Relaxed structures: P6/mmm HfB2(11-20) on Fm-3m Cu(100)

2 cells of HfB2(11-20) on 6 of Cu(100), with [0001] along [001]; the film is strained by +2.7% and −1.3% in the plane and −0.3% along its normal. The learned potential PET-MAD placed the film on the substrate, for up to three pairs of terminations. DFT then relaxed up to 6 Å on each side of the interface, with the rest of the substrate held and the rest of the film rigid, and the same atoms of each slab alone.

The interface (32 B, 42 Cu and 16 Hf atoms), relaxed in r2SCAN+rVV10:
90
Lattice="2.5239 2.5239 0 -7.5718 7.5718 0 0 0 38.4" pbc="T T F"
Cu 0 2.523 7.5
Cu 2.524 2.523 7.5
Cu -2.524 5.047 7.5
Cu 0 5.047 7.5
Cu -5.048 7.57 7.5
Cu -2.524 7.571 7.5
Cu 1.261 1.261 9.218
Cu -1.263 3.784 9.218
Cu 1.261 3.784 9.218
Cu -3.787 6.308 9.218
Cu -1.263 6.308 9.218
Cu -3.787 8.832 9.218
Cu 0.001 0.001 10.996
Cu -2.523 2.525 10.996
Cu 0.001 2.525 10.996
Cu -5.047 5.049 10.996
Cu -2.523 5.049 10.996
Cu -5.047 7.573 10.996
Cu -1.262 1.262 12.75
Cu 1.262 1.262 12.75
Cu -3.786 3.786 12.75
Cu -1.262 3.786 12.75
Cu -6.31 6.31 12.75
Cu -3.786 6.31 12.75
Cu -2.496 2.544 14.509
Cu -0.028 2.505 14.509
Cu 2.51 2.511 14.505
Cu -5.028 5.076 14.509
Cu -2.511 5.061 14.506
Cu -5.068 7.544 14.508
Cu 1.23 1.23 16.246
Cu -3.755 3.819 16.249
Cu 1.186 3.69 16.291
Cu -1.187 3.883 16.291
Cu -3.69 6.385 16.29
Cu -3.881 8.759 16.29
Cu -0.148 2.04 18.053
Cu -2.374 3.01 18.055
Cu -4.564 5.2 18.055
Cu -5.536 7.425 18.054
Cu 2.132 2.135 18.777
Cu -2.135 5.439 18.771
B 0.052 1.3 20.039
B -2.578 3.753 20.039
Hf -0.002 3.788 20.001
B -3.822 4.998 20.039
B -6.275 7.627 20.039
Hf -3.787 7.574 20.001
Hf 1.909 1.912 21.547
Hf -1.911 5.665 21.546
B -0.636 1.906 21.551
B -1.891 3.148 21.551
B -4.428 5.685 21.551
B -5.67 6.94 21.551
B 0.005 1.27 23.125
B -2.531 3.784 23.125
Hf -0.001 3.789 23.131
B -3.792 5.045 23.125
B -6.306 7.581 23.126
Hf -3.787 7.575 23.131
B -0.632 1.897 24.685
Hf 1.895 1.899 24.692
B -1.894 3.157 24.685
B -4.419 5.682 24.685
Hf -1.897 5.679 24.692
B -5.679 6.944 24.685
B -0.001 1.264 26.245
B -2.526 3.79 26.245
Hf 0 3.788 26.245
B -3.787 5.05 26.245
B -6.312 7.576 26.245
Hf -3.786 7.574 26.245
B -0.632 1.894 27.793
Hf 1.891 1.896 27.816
B -1.895 3.158 27.794
B -4.418 5.68 27.793
Hf -1.895 5.682 27.816
B -5.681 6.944 27.794
B 0 1.262 29.36
B -2.528 3.79 29.36
Hf -0.001 3.789 29.384
B -3.786 5.048 29.36
B -6.314 7.576 29.36
Hf -3.787 7.575 29.384
B -0.655 1.92 30.866
Hf 1.889 1.896 30.945
B -1.872 3.132 30.864
B -4.441 5.705 30.866
Hf -1.897 5.682 30.945
B -5.658 6.918 30.864

The strained slab of P6/mmm HfB2(11-20) alone (32 B and 16 Hf atoms), relaxed in r2SCAN+rVV10:
48
Lattice="2.5239 2.5239 0 -7.5718 7.5718 0 0 0 24" pbc="T T F"
Hf -0.001 3.791 6.498
Hf -3.787 7.577 6.498
B 0.035 1.23 6.604
B -2.559 3.825 6.603
B -3.751 5.016 6.604
B -6.345 7.611 6.603
B -0.641 1.906 8.072
Hf 1.892 1.897 8.062
B -1.885 3.15 8.072
B -4.427 5.692 8.072
Hf -1.894 5.683 8.062
B -5.67 6.936 8.072
B -0.001 1.267 9.656
B -2.524 3.789 9.656
Hf -0.001 3.79 9.668
B -3.787 5.053 9.656
B -6.31 7.575 9.656
Hf -3.787 7.576 9.668
B -0.632 1.897 11.216
Hf 1.892 1.897 11.229
B -1.893 3.159 11.216
B -4.418 5.683 11.216
Hf -1.894 5.683 11.229
B -5.679 6.945 11.216
B -0.001 1.266 12.776
B -2.526 3.791 12.777
Hf 0 3.79 12.777
B -3.787 5.051 12.776
B -6.311 7.577 12.777
Hf -3.786 7.576 12.777
B -0.632 1.895 14.324
Hf 1.891 1.897 14.347
B -1.895 3.159 14.325
B -4.418 5.681 14.324
Hf -1.894 5.683 14.347
B -5.681 6.945 14.325
B 0 1.263 15.892
B -2.527 3.792 15.892
Hf 0 3.79 15.916
B -3.786 5.049 15.892
B -6.313 7.577 15.892
Hf -3.786 7.576 15.916
B -0.655 1.921 17.398
B -1.871 3.134 17.396
B -4.441 5.707 17.398
B -5.657 6.919 17.396
Hf 1.889 1.897 17.476
Hf -1.897 5.683 17.476
